Relaxed structures from a DFT study of these cases:
- a C dangling bond (backed by three Si) with added F near the interface of SiO2 on the polar faces of 4H-SiC (model 3)
- a C dangling bond (backed by three Si) near the interface of SiO2 on the polar faces of 4H-SiC (model 3)

They can include metastable forms and reference structures, such as a clean host or a free molecule. Learned potentials proposed many of the starting structures, and made any amorphous part.

A periodic cell (C91H7O62Si119, charge +1), relaxed in HSE06:
279
Lattice="11.0972 0 0 -0.4268 11.089 0 -0.2774 0.1456 26.3739" pbc="T T T"
C 4.111 4.491 0.604
C 3.269 7.482 0.584
C 0.04 0.045 0.748
C 8.023 0.783 0.667
C 5.026 1.522 0.701
C 7.121 3.76 0.676
C 1.145 5.22 0.743
C 5.501 9.645 0.678
C 1.952 2.175 0.751
C 9.293 5.971 0.789
C 6.305 6.708 0.761
C 0.332 8.167 0.788
C 8.509 8.978 0.81
C 2.407 10.413 0.832
C 10.112 2.997 1.091
Si 3.718 2.749 1.24
Si 9.752 1.185 1.276
Si 6.73 2.023 1.316
Si 8.784 4.286 1.34
Si 5.83 4.985 1.304
Si 2.868 5.744 1.267
Si 8.016 7.211 1.349
Si 5.004 7.94 1.301
Si 4.184 10.881 1.288
Si 0.786 3.51 1.373
Si -0.109 6.457 1.374
Si 2.029 8.656 1.372
Si 10.226 9.431 1.409
Si 7.163 10.171 1.367
Si 1.625 0.536 1.628
C 9.73 1.29 3.218
C 6.726 2.021 3.198
C 3.721 2.76 3.164
C 8.856 4.236 3.243
C 5.853 4.981 3.191
C 2.882 5.733 3.175
C 8.012 7.219 3.229
C 5.005 7.943 3.196
C 7.162 10.162 3.236
C 4.166 10.888 3.197
C 0.747 3.502 3.263
C -0.1 6.46 3.251
C 2.038 8.667 3.256
C 10.177 9.424 3.281
C 1.613 0.543 3.413
Si 5.434 3.256 3.823
Si 2.48 4.01 3.841
Si 7.556 5.492 3.845
Si 4.58 6.22 3.835
Si 6.296 0.296 3.851
Si 3.346 1.046 3.892
Si 0.321 1.788 3.924
Si 8.425 2.507 3.852
Si 10.568 4.749 3.88
Si 1.611 6.948 3.875
Si 9.723 7.696 3.885
Si 6.715 8.433 3.852
Si 3.74 9.169 3.864
Si 8.871 10.632 3.876
Si 0.768 9.883 3.95
C 6.3 0.294 5.737
C 8.436 2.512 5.737
C 5.441 3.255 5.715
C 2.463 4.002 5.733
C 7.577 5.476 5.731
C 4.586 6.217 5.724
C 6.721 8.428 5.738
C 3.329 1.045 5.77
C 0.321 1.788 5.79
C 10.572 4.742 5.759
C 1.611 6.952 5.76
C 9.72 7.696 5.767
C 3.739 9.173 5.753
C 0.762 9.901 5.816
C 8.869 10.65 5.759
Si 1.614 0.551 6.412
Si 9.713 1.284 6.39
Si 6.719 2.021 6.354
Si 3.743 2.771 6.374
Si 0.76 3.516 6.394
Si 8.862 4.245 6.364
Si 5.861 4.983 6.352
Si 2.888 5.725 6.38
Si -0.094 6.47 6.396
Si 8.008 7.204 6.371
Si 5.013 7.937 6.374
Si 2.043 8.67 6.414
Si 10.147 9.415 6.416
Si 7.152 10.148 6.373
Si 4.171 10.892 6.386
C 6.721 2.018 8.227
C 3.734 2.773 8.247
C 8.872 4.248 8.235
C 5.863 4.985 8.229
C 8.015 7.203 8.246
C 1.606 0.554 8.296
C 9.717 1.28 8.255
C 0.763 3.514 8.272
C 2.884 5.725 8.262
C -0.089 6.477 8.276
C 5.01 7.933 8.255
C 2.036 8.675 8.295
C 10.146 9.421 8.298
C 7.159 10.14 8.252
C 4.164 10.891 8.26
Si 7.156 3.753 8.834
Si 10.99 0.058 8.933
Si 8.009 0.782 8.862
Si 5.004 1.536 8.872
Si 2.042 2.283 8.922
Si 10.148 3.003 8.876
Si 4.153 4.489 8.889
Si 1.182 5.241 8.915
Si 9.301 5.981 8.882
Si 6.309 6.713 8.867
Si 3.308 7.439 8.925
Si 0.331 8.197 8.949
Si 8.444 8.915 8.921
Si 5.445 9.657 8.884
Si 2.459 10.402 8.919
C 8.003 0.769 10.726
C 4.993 1.536 10.748
C 10.149 2.993 10.747
C 7.162 3.756 10.69
C 6.318 6.716 10.737
C -0.114 0.067 10.836
C 2.046 2.291 10.822
C 4.144 4.49 10.774
C 1.176 5.244 10.807
C 9.319 5.985 10.759
C 3.298 7.434 10.826
C 8.456 8.905 10.827
C 5.443 9.65 10.762
C 2.455 10.408 10.806
C 0.337 8.212 10.861
Si 6.722 2.022 11.275
Si 8.881 4.248 11.304
Si 5.874 4.987 11.299
Si 1.606 0.562 11.437
Si 9.666 1.294 11.425
Si 0.739 3.519 11.409
Si 8.024 7.159 11.433
Si 5.024 7.919 11.386
Si 7.155 10.138 11.382
Si 4.172 10.893 11.388
Si 3.762 2.781 11.468
Si 2.872 5.704 11.475
Si -0.086 6.481 11.462
Si 2.051 8.7 11.492
Si 10.149 9.44 11.514
C 6.716 2.001 13.08
C 8.909 4.26 13.12
C 5.856 4.992 13.109
C 1.607 0.597 13.314
C 9.61 1.308 13.344
C 0.709 3.526 13.283
C 5.029 7.884 13.255
C 7.142 10.113 13.251
C 4.192 10.888 13.267
C 3.797 2.788 13.44
C 2.865 5.682 13.427
C -0.061 6.495 13.375
C 8.028 7.11 13.352
C 2.083 8.73 13.421
C 10.156 9.467 13.467
Si 6.327 0.338 13.763
Si 0.239 1.804 13.834
Si 8.282 2.661 13.846
Si 6.742 8.354 13.832
Si 3.362 1.03 13.912
Si 5.651 3.307 13.875
Si 10.513 4.768 13.882
Si 7.537 5.268 13.867
Si 4.634 6.143 13.856
Si 2.389 3.919 14.032
Si 1.651 7.005 14.031
Si 9.715 7.69 14.005
Si 3.859 9.166 13.956
Si 8.778 10.667 13.989
Si 0.809 10.002 14.062
C 7.163 3.735 15.086
O 6.457 0.561 15.375
O 0.089 1.879 15.443
O 3.422 0.847 15.531
O 10.205 4.841 15.51
O 4.856 5.935 15.463
H 9.696 7.661 15.486
O 6.711 8.25 15.454
O 4.237 9.144 15.582
O 8.46 10.679 15.619
O 2.049 3.642 15.659
O 1.772 7.208 15.664
O 1.014 10.255 15.703
H 7.166 3.729 16.171
Si 7.114 11.1 16.439
Si 1.013 2.658 16.508
Si 5.557 8.741 16.478
Si 2.395 0.178 16.586
Si 10.514 4.894 17.095
Si 4.71 6.045 17.059
Si 1.863 6.767 17.22
O 1.703 1.459 17.322
O 6.305 9.947 17.26
O 7.913 1.194 17.453
O 0.007 3.443 17.499
O 0.586 5.888 17.487
O 3.176 5.883 17.474
O 5.219 7.528 17.488
O 5.503 4.858 17.79
O 2.713 10.543 17.808
O 9.33 5.496 18.026
O 1.829 7.857 18.414
Si 7.604 1.659 18.945
O 7.035 3.167 18.991
Si 5.73 4.098 19.193
Si 9.626 6.282 19.44
O 10.516 7.652 19.426
Si 2.581 10.538 19.42
O 4.472 3.178 19.63
O 6.538 0.675 19.678
Si 0.916 8.224 19.711
O 8.997 1.595 19.769
O 1.162 9.832 19.836
O 3.832 9.623 19.915
O 8.177 6.705 19.994
O 3.068 0.942 20.062
O 6.004 5.212 20.328
O 10.398 5.192 20.374
O 5.87 7.864 20.508
Si 3.855 2.18 20.756
Si 6.778 6.557 20.769
Si 4.776 8.937 21.029
O 1.366 7.627 21.164
Si 6.285 0.596 21.284
Si 9.056 1.677 21.371
O 5.037 1.541 21.663
O 5.587 10.157 21.742
O 2.938 3.049 21.76
O 9.43 3.168 21.814
Si 10.355 4.482 21.818
O 10.125 0.648 22.001
O 7.611 1.224 21.974
O 3.816 8.137 22.047
O 2.8 5.701 22.095
O 7.124 6.387 22.35
Si 2.475 7.279 22.285
O 0.701 4.138 22.427
Si 2.298 4.254 22.61
O 9.641 5.513 22.819
O 8.764 9.629 23.272
Si 8.25 5.993 23.421
Si 9.506 11.057 23.439
O 2.03 7.589 23.857
O -0.124 11.042 24.118
O 2.693 4.194 24.204
O 8.668 7.27 24.305
Si 8.073 8.735 24.425
O 9.032 0.811 24.479
O 7.722 4.945 24.511
O 6.467 8.634 24.539
O 5.256 4.088 24.626
O 7.173 2.44 24.677
O 3.968 9.103 24.696
O 5.947 11.115 24.681
O 4.09 6.393 24.773
Si 3.178 7.72 25.039
Si 3.904 4.811 25.101
Si 7.592 0.989 25.179
Si 6.745 3.879 25.188
Si 5.387 9.676 25.193
Si 0.823 0.406 25.56
O 1.335 1.986 25.73
O 8.556 9.412 25.807
O 1.747 10.578 25.801
H 4.758 1.651 25.978
H 0.82 5.345 26.02
H 6.047 6.858 26.04
H 9.032 6.134 26.074
H 0.051 8.322 26.065

A periodic cell (C91FH7O62Si119), relaxed in r2SCAN:
280
Lattice="11.0972 0 0 -0.4268 11.089 0 -0.2774 0.1456 26.3739" pbc="T T T"
C 4.119 4.497 0.604
C 3.273 7.485 0.582
C 0.039 0.055 0.736
C 8.031 0.79 0.653
C 5.031 1.526 0.693
C 7.134 3.764 0.665
C 1.154 5.223 0.733
C 5.507 9.645 0.667
C 1.968 2.184 0.75
C 10.126 3.023 0.753
C 9.294 5.966 0.785
C 6.311 6.71 0.751
C 0.332 8.171 0.783
C 8.511 8.984 0.81
C 2.413 10.409 0.83
Si 3.721 2.753 1.235
Si 9.766 1.244 1.27
Si 6.739 2.028 1.299
Si 0.751 3.506 1.339
Si 8.826 4.26 1.34
Si 5.847 4.983 1.294
Si 2.865 5.742 1.259
Si 8.027 7.206 1.333
Si 5.011 7.942 1.292
Si 4.188 10.884 1.271
Si -0.107 6.455 1.357
Si 2.028 8.657 1.366
Si 10.23 9.446 1.396
Si 7.173 10.185 1.355
Si 1.626 0.545 1.612
C 9.729 1.281 3.193
C 6.728 2.022 3.191
C 3.724 2.762 3.163
C 0.746 3.499 3.228
C 8.851 4.239 3.224
C 5.859 4.981 3.187
C 2.883 5.731 3.173
C -0.099 6.459 3.244
C 8.015 7.218 3.222
C 5.009 7.942 3.191
C 7.165 10.165 3.23
C 4.168 10.888 3.19
C 2.039 8.665 3.255
C 10.177 9.427 3.275
C 1.614 0.543 3.403
Si 6.3 0.298 3.841
Si 8.436 2.509 3.835
Si 5.438 3.257 3.815
Si 2.462 4.003 3.826
Si 7.572 5.48 3.838
Si 4.583 6.216 3.825
Si 6.722 8.434 3.841
Si 3.344 1.048 3.88
Si 0.313 1.792 3.902
Si 10.565 4.739 3.859
Si 1.609 6.944 3.866
Si 9.725 7.697 3.873
Si 3.742 9.169 3.854
Si 0.767 9.886 3.939
Si 8.878 10.651 3.866
C 6.301 0.294 5.736
C 8.437 2.511 5.733
C 5.444 3.256 5.716
C 2.463 4 5.73
C 7.577 5.477 5.733
C 4.587 6.216 5.725
C 6.722 8.428 5.737
C 3.33 1.045 5.768
C 0.321 1.787 5.782
C 10.573 4.739 5.752
C 1.611 6.95 5.76
C 9.72 7.695 5.765
C 3.74 9.173 5.752
C 0.761 9.9 5.814
C 8.869 10.648 5.759
Si 6.724 2.021 6.349
Si 5.865 4.984 6.349
Si 1.612 0.552 6.403
Si 9.713 1.284 6.383
Si 3.743 2.773 6.368
Si 0.758 3.514 6.385
Si 8.863 4.243 6.356
Si 2.888 5.721 6.374
Si -0.095 6.465 6.388
Si 8.008 7.202 6.367
Si 5.014 7.936 6.369
Si 2.041 8.669 6.408
Si 10.144 9.415 6.41
Si 7.156 10.149 6.368
Si 4.172 10.893 6.381
C 6.721 2.018 8.232
C 8.871 4.247 8.238
C 5.863 4.985 8.236
C 1.605 0.553 8.297
C 9.717 1.279 8.259
C 3.734 2.772 8.25
C 0.762 3.513 8.274
C 2.883 5.723 8.266
C -0.09 6.474 8.279
C 8.014 7.203 8.252
C 5.011 7.933 8.259
C 2.036 8.674 8.298
C 10.145 9.419 8.302
C 7.157 10.14 8.257
C 4.163 10.891 8.264
Si 7.156 3.752 8.838
Si 10.989 0.057 8.932
Si 8.008 0.781 8.865
Si 5.004 1.536 8.874
Si 2.041 2.282 8.921
Si 10.147 3.003 8.877
Si 4.153 4.489 8.89
Si 1.181 5.239 8.915
Si 9.299 5.979 8.884
Si 6.308 6.712 8.871
Si 3.307 7.438 8.924
Si 0.33 8.196 8.947
Si 8.443 8.915 8.922
Si 5.445 9.656 8.886
Si 2.458 10.401 8.919
C 8.001 0.769 10.737
C 7.16 3.755 10.702
C 6.316 6.715 10.75
C 10.982 0.065 10.844
C 4.993 1.535 10.758
C 2.043 2.289 10.829
C 10.147 2.993 10.757
C 4.144 4.49 10.784
C 1.175 5.242 10.816
C 9.316 5.983 10.77
C 3.298 7.433 10.835
C 8.454 8.905 10.837
C 5.441 9.65 10.772
C 2.453 10.406 10.813
C 0.335 8.21 10.869
Si 6.72 2.022 11.289
Si 8.878 4.247 11.316
Si 5.873 4.985 11.313
Si 1.605 0.56 11.444
Si 9.665 1.293 11.431
Si 0.738 3.516 11.417
Si 8.022 7.159 11.442
Si 5.022 7.919 11.397
Si 7.153 10.138 11.393
Si 4.17 10.891 11.395
Si 3.759 2.78 11.472
Si 2.871 5.703 11.48
Si -0.088 6.479 11.469
Si 2.048 8.698 11.497
Si 10.147 9.438 11.521
C 6.715 2.002 13.099
C 8.904 4.258 13.138
C 5.855 4.991 13.13
C 1.605 0.593 13.328
C 0.708 3.522 13.297
C 5.027 7.886 13.271
C 7.138 10.114 13.268
C 4.188 10.887 13.278
C 9.612 1.303 13.357
C 2.864 5.681 13.442
C -0.064 6.491 13.389
C 8.026 7.115 13.371
C 2.079 8.726 13.434
C 3.791 2.786 13.453
C 10.152 9.465 13.486
Si 6.32 0.337 13.777
Si 0.238 1.799 13.849
Si 3.359 1.029 13.923
Si 8.282 2.658 13.867
Si 5.647 3.304 13.898
Si 10.512 4.763 13.893
Si 7.535 5.27 13.89
Si 4.632 6.143 13.872
Si 6.738 8.357 13.853
Si 2.387 3.919 14.049
Si 1.649 7.001 14.043
Si 9.714 7.688 14.024
Si 3.853 9.166 13.97
Si 8.775 10.666 14.006
Si 0.805 9.998 14.075
C 7.163 3.733 15.117
O 6.436 0.556 15.394
O 3.422 0.85 15.547
O 0.089 1.87 15.462
O 10.209 4.829 15.523
O 4.854 5.941 15.484
H 9.701 7.654 15.507
O 6.7 8.258 15.479
O 4.22 9.149 15.604
O 8.451 10.686 15.641
O 2.048 3.642 15.683
O 1.774 7.201 15.68
O 1.013 10.248 15.721
H 7.169 3.726 16.202
Si 1.011 2.651 16.53
Si 5.542 8.75 16.503
Si 7.1 11.108 16.459
Si 2.399 0.172 16.601
Si 10.51 4.885 17.109
Si 4.708 6.047 17.082
Si 1.864 6.757 17.235
O 1.703 1.45 17.345
O 6.293 9.956 17.289
O 7.894 1.214 17.463
O 0 3.432 17.522
O 0.586 5.876 17.507
O 3.173 5.865 17.495
O 5.201 7.537 17.515
O 5.514 4.867 17.811
O 2.727 10.535 17.817
O 9.317 5.495 18.024
O 1.834 7.856 18.42
Si 7.596 1.667 18.964
O 7.04 3.182 19.025
Si 5.728 4.107 19.221
Si 9.625 6.272 19.445
O 10.513 7.648 19.425
Si 2.58 10.538 19.43
O 4.468 3.18 19.642
O 6.521 0.681 19.688
Si 0.914 8.221 19.718
O 8.996 1.593 19.775
O 1.155 9.833 19.835
O 3.829 9.623 19.926
O 8.175 6.689 20
O 3.063 0.945 20.066
O 5.987 5.224 20.358
O 10.413 5.172 20.355
O 5.876 7.881 20.483
Si 3.847 2.182 20.771
Si 6.773 6.572 20.782
Si 4.778 8.935 21.039
O 1.366 7.624 21.168
Si 6.278 0.598 21.303
Si 9.057 1.678 21.383
O 5.027 1.541 21.681
O 2.919 3.044 21.768
O 9.418 3.175 21.819
Si 10.347 4.488 21.82
O 5.584 10.156 21.758
O 10.131 0.642 21.988
O 7.607 1.227 21.979
O 3.825 8.118 22.047
O 2.798 5.692 22.091
Si 2.475 7.27 22.295
O 0.689 4.147 22.439
O 7.109 6.444 22.363
Si 2.287 4.252 22.629
O 9.62 5.554 22.769
O 8.771 9.609 23.244
Si 8.242 6.011 23.424
Si 9.508 11.043 23.43
O 2.021 7.59 23.856
O -0.121 11.03 24.105
O 2.686 4.196 24.215
O 8.678 7.271 24.321
O 9.01 0.792 24.439
Si 8.075 8.737 24.418
O 7.7 4.944 24.472
O 6.467 8.627 24.52
O 7.133 2.428 24.64
O 5.253 4.093 24.618
O 3.968 9.103 24.679
O 5.943 11.11 24.662
O 4.084 6.397 24.757
Si 3.173 7.725 25.045
Si 3.907 4.814 25.108
Si 7.589 0.995 25.169
Si 6.75 3.871 25.181
Si 5.389 9.675 25.184
Si 0.829 0.394 25.553
O 1.398 1.955 25.706
F 9.833 3.27 25.681
O 8.559 9.434 25.788
O 1.741 10.531 25.78
H 4.757 1.659 25.968
H 0.82 5.353 26.008
H 6.054 6.854 26.029
H 9.045 6.109 26.069
H 0.055 8.329 26.059

A periodic cell (C91FH7O62Si119), relaxed in HSE06:
280
Lattice="11.0972 0 0 -0.4268 11.089 0 -0.2774 0.1456 26.3739" pbc="T T T"
C 4.111 4.494 0.62
C 3.272 7.483 0.595
C 8.029 0.79 0.671
C 5.027 1.525 0.714
C 7.129 3.763 0.682
C 5.504 9.644 0.688
C 0.038 0.056 0.755
C 1.964 2.181 0.765
C 10.124 3.023 0.76
C 1.151 5.222 0.753
C 9.289 5.967 0.801
C 6.308 6.71 0.77
C 0.331 8.17 0.802
C 8.512 8.979 0.821
C 2.407 10.409 0.837
Si 9.764 1.245 1.289
Si 6.736 2.026 1.317
Si 3.716 2.75 1.256
Si 5.841 4.981 1.309
Si 2.862 5.741 1.276
Si 5.007 7.941 1.309
Si 4.183 10.883 1.288
Si 0.749 3.504 1.361
Si 8.823 4.26 1.355
Si -0.11 6.454 1.375
Si 8.024 7.206 1.356
Si 2.027 8.657 1.381
Si 10.228 9.445 1.414
Si 7.173 10.182 1.369
Si 1.625 0.543 1.631
C 9.728 1.28 3.207
C 6.726 2.021 3.205
C 3.721 2.761 3.178
C 0.745 3.498 3.244
C 8.85 4.238 3.236
C 5.856 4.98 3.2
C 2.881 5.731 3.186
C 8.013 7.217 3.239
C 5.006 7.941 3.205
C 7.165 10.163 3.242
C 4.165 10.887 3.203
C -0.101 6.459 3.258
C 2.038 8.665 3.267
C 10.176 9.427 3.29
C 1.613 0.542 3.42
Si 6.299 0.297 3.85
Si 8.434 2.508 3.846
Si 5.436 3.256 3.826
Si 2.46 4.003 3.838
Si 7.569 5.479 3.848
Si 4.581 6.216 3.836
Si 3.344 1.047 3.893
Si 0.311 1.791 3.914
Si 10.563 4.739 3.87
Si 1.608 6.944 3.877
Si 9.723 7.697 3.884
Si 6.72 8.433 3.852
Si 3.74 9.168 3.866
Si 8.877 10.651 3.877
Si 0.767 9.884 3.951
C 6.3 0.293 5.742
C 8.436 2.511 5.74
C 5.442 3.255 5.723
C 2.462 4 5.738
C 7.575 5.476 5.74
C 4.585 6.216 5.731
C 6.72 8.428 5.744
C 3.329 1.044 5.776
C 0.32 1.787 5.79
C 10.572 4.739 5.76
C 1.61 6.951 5.767
C 9.719 7.695 5.773
C 3.739 9.173 5.759
C 0.761 9.9 5.822
C 8.868 10.647 5.766
Si 1.611 0.552 6.408
Si 9.713 1.284 6.387
Si 6.722 2.021 6.352
Si 3.742 2.773 6.372
Si 0.758 3.514 6.389
Si 8.863 4.243 6.36
Si 5.864 4.983 6.352
Si 2.887 5.721 6.378
Si -0.096 6.465 6.392
Si 8.007 7.201 6.37
Si 5.013 7.936 6.373
Si 2.041 8.668 6.413
Si 10.143 9.415 6.415
Si 7.155 10.148 6.372
Si 4.171 10.893 6.385
C 6.721 2.017 8.232
C 8.872 4.248 8.238
C 5.862 4.985 8.236
C 1.605 0.554 8.299
C 9.717 1.279 8.259
C 3.734 2.772 8.251
C 0.762 3.513 8.275
C 2.883 5.724 8.267
C -0.09 6.475 8.28
C 8.014 7.203 8.251
C 5.01 7.933 8.259
C 2.036 8.674 8.3
C 10.145 9.419 8.303
C 7.157 10.139 8.257
C 4.163 10.891 8.265
Si 7.156 3.752 8.833
Si 10.989 0.057 8.931
Si 8.009 0.781 8.861
Si 5.003 1.536 8.871
Si 2.041 2.283 8.92
Si 10.147 3.003 8.874
Si 4.152 4.488 8.888
Si 1.181 5.239 8.913
Si 9.3 5.979 8.88
Si 6.308 6.712 8.867
Si 3.307 7.438 8.923
Si 0.33 8.196 8.947
Si 8.444 8.915 8.921
Si 5.445 9.656 8.884
Si 2.458 10.401 8.918
C 8.002 0.769 10.73
C 10.148 2.992 10.75
C 7.161 3.755 10.694
C 6.317 6.716 10.741
C -0.115 0.066 10.839
C 4.992 1.535 10.752
C 2.045 2.29 10.825
C 4.143 4.49 10.778
C 1.176 5.244 10.81
C 9.319 5.984 10.762
C 3.298 7.434 10.83
C 8.455 8.905 10.831
C 5.442 9.65 10.766
C 2.454 10.407 10.809
C 0.336 8.212 10.864
Si 6.721 2.021 11.274
Si 8.88 4.248 11.303
Si 5.873 4.986 11.298
Si 1.605 0.561 11.435
Si 9.665 1.294 11.423
Si 0.738 3.518 11.407
Si 8.023 7.158 11.432
Si 5.023 7.919 11.386
Si 7.154 10.138 11.382
Si 4.171 10.892 11.387
Si 3.761 2.78 11.466
Si 2.871 5.704 11.474
Si -0.087 6.48 11.461
Si 2.05 8.699 11.491
Si 10.149 9.439 11.513
C 6.715 2.001 13.082
C 8.908 4.26 13.123
C 5.856 4.992 13.111
C 1.606 0.597 13.316
C 9.609 1.307 13.346
C 0.708 3.526 13.285
C 5.029 7.884 13.258
C 7.141 10.113 13.254
C 4.191 10.888 13.269
C 3.796 2.788 13.443
C 2.864 5.682 13.431
C -0.061 6.495 13.378
C 8.028 7.109 13.355
C 2.083 8.729 13.424
C 10.155 9.467 13.471
Si 6.325 0.337 13.763
Si 0.238 1.804 13.833
Si 8.281 2.661 13.846
Si 6.742 8.354 13.832
Si 3.361 1.029 13.912
Si 5.65 3.306 13.876
Si 10.513 4.768 13.882
Si 7.536 5.267 13.867
Si 4.633 6.142 13.856
Si 2.388 3.919 14.032
Si 1.651 7.004 14.032
Si 9.714 7.689 14.006
Si 3.858 9.166 13.956
Si 8.777 10.667 13.99
Si 0.807 10.002 14.062
C 7.163 3.734 15.088
O 6.451 0.559 15.376
O 0.087 1.879 15.443
O 3.42 0.847 15.533
O 10.207 4.841 15.511
O 4.857 5.934 15.465
H 9.695 7.66 15.488
O 6.712 8.251 15.456
O 4.236 9.143 15.585
O 8.457 10.683 15.622
O 2.048 3.642 15.662
O 1.772 7.209 15.668
O 1.011 10.256 15.705
H 7.166 3.728 16.172
Si 7.109 11.102 16.44
Si 1.01 2.659 16.507
Si 5.557 8.741 16.478
Si 2.393 0.179 16.587
Si 10.515 4.895 17.096
Si 4.713 6.044 17.061
Si 1.865 6.768 17.223
O 1.7 1.459 17.322
O 6.304 9.947 17.261
O 7.902 1.198 17.453
O 0.005 3.442 17.5
O 0.592 5.882 17.49
O 3.178 5.885 17.477
O 5.221 7.528 17.488
O 5.503 4.856 17.791
O 2.71 10.547 17.81
O 9.332 5.503 18.022
O 1.831 7.857 18.417
Si 7.6 1.658 18.949
O 7.038 3.17 18.997
Si 5.733 4.101 19.2
Si 9.625 6.284 19.441
O 10.52 7.653 19.427
Si 2.576 10.546 19.423
O 4.474 3.182 19.637
O 6.522 0.68 19.674
Si 0.919 8.224 19.719
O 8.995 1.577 19.765
O 1.158 9.835 19.834
O 3.826 9.633 19.918
O 8.173 6.715 19.977
O 3.059 0.953 20.058
O 6.008 5.222 20.326
O 10.392 5.191 20.37
O 5.864 7.874 20.483
Si 3.847 2.187 20.762
Si 6.777 6.573 20.763
Si 4.775 8.941 21.028
O 1.372 7.632 21.169
Si 6.279 0.601 21.285
Si 9.06 1.662 21.371
O 5.025 1.537 21.664
O 5.589 10.159 21.736
O 2.93 3.057 21.761
O 9.446 3.152 21.794
Si 10.348 4.48 21.819
O 10.116 0.621 21.995
O 7.603 1.235 21.961
O 3.82 8.137 22.041
O 2.801 5.704 22.096
O 7.12 6.425 22.339
Si 2.479 7.28 22.297
O 0.699 4.156 22.421
Si 2.294 4.261 22.623
O 9.608 5.505 22.799
O 8.796 9.596 23.272
Si 8.229 5.994 23.422
Si 9.506 11.042 23.446
O 2.036 7.594 23.861
O -0.125 11.059 24.123
O 2.684 4.199 24.21
O 8.668 7.257 24.311
O 8.991 0.773 24.45
Si 8.086 8.727 24.436
O 7.657 4.954 24.48
O 6.479 8.642 24.542
O 5.235 4.066 24.644
O 7.138 2.429 24.661
O 3.979 9.091 24.698
O 5.929 11.115 24.691
O 4.082 6.385 24.778
Si 3.896 4.805 25.122
Si 3.18 7.717 25.057
Si 7.58 0.993 25.188
Si 6.736 3.867 25.198
Si 5.392 9.674 25.207
Si 0.828 0.402 25.575
O 1.401 1.956 25.741
F 9.841 3.265 25.711
O 8.573 9.399 25.815
O 1.736 10.54 25.805
H 4.753 1.658 25.99
H 0.817 5.349 26.03
H 9.036 6.118 26.086
H 6.051 6.856 26.05
H 0.053 8.328 26.079
